Relaxed point defects in Cu2WMoO8 (P-1)

Each is one defect in a periodic cell, named by the atoms that it adds and removes. Nearby atoms may have rearranged, and its site needn't be the most stable one. Unless it was free, the lattice is the bulk crystal's, which may come from another functional.

One O vacancy (Cu16Mo8O63W8, net moment 0.5 μB), relaxed in PBEsol:
95
Lattice="8.5948 -5.6954 -0.0206 0.3169 5.5548 9.658 -9.5891 5.1393 19.4243" pbc="T T T"
O 3.117 -2.101 2.765
O -1.066 0.606 2.761
Cu 6.402 -3.801 3.583
Mo 4.279 -1.037 3.563
O 5.484 -2.226 4.297
O 0.881 0.335 4.577
O 3.406 -0.576 5.079
O -1.163 2.032 5.244
Cu 6.626 -2.055 5.911
W -0.049 0.81 6.075
O 5.415 -0.884 6.781
O 1.146 1.85 6.89
O 3.437 0.512 7.517
O -1.258 0.486 7.62
O -1.001 3.517 7.589
O 2.862 -2.114 7.721
Mo 4.293 -1.187 8.154
W 0.149 4.573 8.444
Cu -2.485 1.722 8.491
Cu 2.238 1.744 8.457
O 5.164 -2.388 9.238
O 1.285 3.343 9.225
O 4.8 0.074 9.517
O 0.679 0.207 9.477
O 7.745 -0.644 9.878
O -1.464 1.927 10.158
O 3.164 1.926 10.176
W -0.334 0.69 10.928
Cu -2.444 3.504 10.924
Cu 2.263 3.514 10.907
Mo 4.309 0.823 11.109
O 5.613 1.831 11.677
O 1.089 4.786 11.739
O 4.901 -0.961 11.772
O 0.825 1.725 11.801
O -1.551 0.342 12.468
O 3.076 0.427 12.474
O -6.02 3.343 12.472
O -1.322 3.437 12.465
Cu -2.738 1.586 13.347
W -0.111 4.444 13.3
Cu 1.903 1.647 13.376
Mo -4.857 4.316 13.371
O -3.692 3.134 14.135
O 1.017 3.209 14.102
O 0.343 0.091 14.288
O 5.025 0.176 14.251
O -5.791 4.809 14.798
O -1.047 4.906 14.792
O -1.731 1.79 15.015
O 2.962 1.842 15.018
W -0.59 0.548 15.786
Mo 4.168 0.641 15.756
Cu -2.646 3.377 15.766
Cu 2.068 3.398 15.782
O 0.603 1.569 16.624
O 5.306 1.714 16.571
O -3.838 4.617 16.61
O 0.899 4.652 16.607
O -1.809 0.2 17.318
O -6.242 3.19 17.316
O -1.522 3.296 17.301
O -5.674 5.973 17.32
Cu -2.909 1.555 18.119
W -0.33 4.326 18.136
Cu 1.734 1.51 18.152
Mo -5.102 4.243 18.152
O -3.89 3.051 18.913
O 0.777 3.052 18.92
O -3.762 5.775 19.142
O -8.497 5.63 19.161
O -5.995 4.675 19.626
O -1.275 4.781 19.624
O -1.973 1.653 19.827
O -5.886 7.386 19.847
W -0.859 0.39 20.617
Cu 1.68 3.133 20.643
Cu -2.896 3.24 20.577
Mo -4.677 6.197 20.61
O 0.327 1.432 21.449
O -4.088 4.469 21.444
O 0.613 4.505 21.453
O -3.541 7.24 21.466
O -1.792 3.152 22.126
O -5.941 5.812 22.149
W -0.611 4.175 22.981
Cu -7.139 7.05 22.997
O 0.517 2.924 23.752
O -4.01 5.662 23.958
O -1.559 4.616 24.483
O -6.092 7.339 24.626
Mo -4.988 6.116 25.383
Cu -7.069 8.835 25.445
O 0.354 4.38 26.301
O -3.808 7.032 26.322
